Relaxed crystal structures

MgHfH4 (P4/mmm), relaxed in r2SCAN:
{"group": "P4/mmm", "cell": {"a": 3.246, "c": 4.873}, "sites": [["Mg", "1a", 0, 0, 0], ["Hf", "1d", 0.5, 0.5, 0.5], ["H", "4i", 0, 0.5, 0.2512]]}

MgHfH4 (R-3m), relaxed in r2SCAN:
{"group": "R-3m", "cell": {"a": 3.289, "c": 16.549}, "sites": [["Hf", "3a", 0, 0, 0], ["Mg", "3b", 0, 0, 0.5], ["H", "6c", 0, 0, 0.1217], ["H", "6c", 0, 0, 0.3739]]}

MgHfH4 (R-3m), relaxed in PBEsol:
{"group": "R-3m", "cell": {"a": 3.28, "c": 16.475}, "sites": [["Hf", "3a", 0, 0, 0], ["Mg", "3b", 0, 0, 0.5], ["H", "6c", 0, 0, 0.1215], ["H", "6c", 0, 0, 0.3734]]}

Li2HfH4 (R-3m), relaxed in r2SCAN:
{"group": "R-3m", "cell": {"a": 3.309, "c": 19.581}, "sites": [["Hf", "3a", 0, 0, 0], ["Li", "6c", 0, 0, 0.2136], ["H", "6c", 0, 0, 0.1106], ["H", "6c", 0, 0, 0.3025]]}

LiMgHfH5 (P3m1), relaxed in r2SCAN:
{"group": "P3m1", "cell": {"a": 3.261, "c": 8.085}, "sites": [["Hf", "1a", 0, 0, 0], ["Mg", "1b", "1/3", "2/3", 0.3284], ["Li", "1c", "2/3", "1/3", 0.6949], ["H", "1b", "1/3", "2/3", 0.0785], ["H", "1a", 0, 0, 0.2533], ["H", "1c", "2/3", "1/3", 0.4534], ["H", "1a", 0, 0, 0.744], ["H", "1c", "2/3", "1/3", 0.9179]]}

NaMgHfH5 (R3m), relaxed in r2SCAN:
{"group": "R3m", "cell": {"a": 3.328, "c": 25.304}, "sites": [["Hf", "3a", 0, 0, 0], ["Mg", "3a", 0, 0, 0.7674], ["Na", "3a", 0, 0, 0.2192], ["H", "3a", 0, 0, 0.6877], ["H", "3a", 0, 0, 0.0819], ["H", "3a", 0, 0, 0.4822], ["H", "3a", 0, 0, 0.9212], ["H", "3a", 0, 0, 0.308]]}

NaMgHfH5 (P3m1), relaxed in r2SCAN:
{"group": "P3m1", "cell": {"a": 3.333, "c": 8.77}, "sites": [["Hf", "1a", 0, 0, 0], ["Mg", "1b", "1/3", "2/3", 0.2937], ["Na", "1c", "2/3", "1/3", 0.6762], ["H", "1b", "1/3", "2/3", 0.0629], ["H", "1a", 0, 0, 0.2331], ["H", "1c", "2/3", "1/3", 0.4194], ["H", "1a", 0, 0, 0.7686], ["H", "1c", "2/3", "1/3", 0.9276]]}

LiMgHfH5 (R3m), relaxed in r2SCAN:
{"group": "R3m", "cell": {"a": 3.252, "c": 24.249}, "sites": [["Hf", "3a", 0, 0, 0], ["Mg", "3a", 0, 0, 0.7763], ["Li", "3a", 0, 0, 0.2312], ["H", "3a", 0, 0, 0.693], ["H", "3a", 0, 0, 0.0843], ["H", "3a", 0, 0, 0.4862], ["H", "3a", 0, 0, 0.9147], ["H", "3a", 0, 0, 0.3056]]}
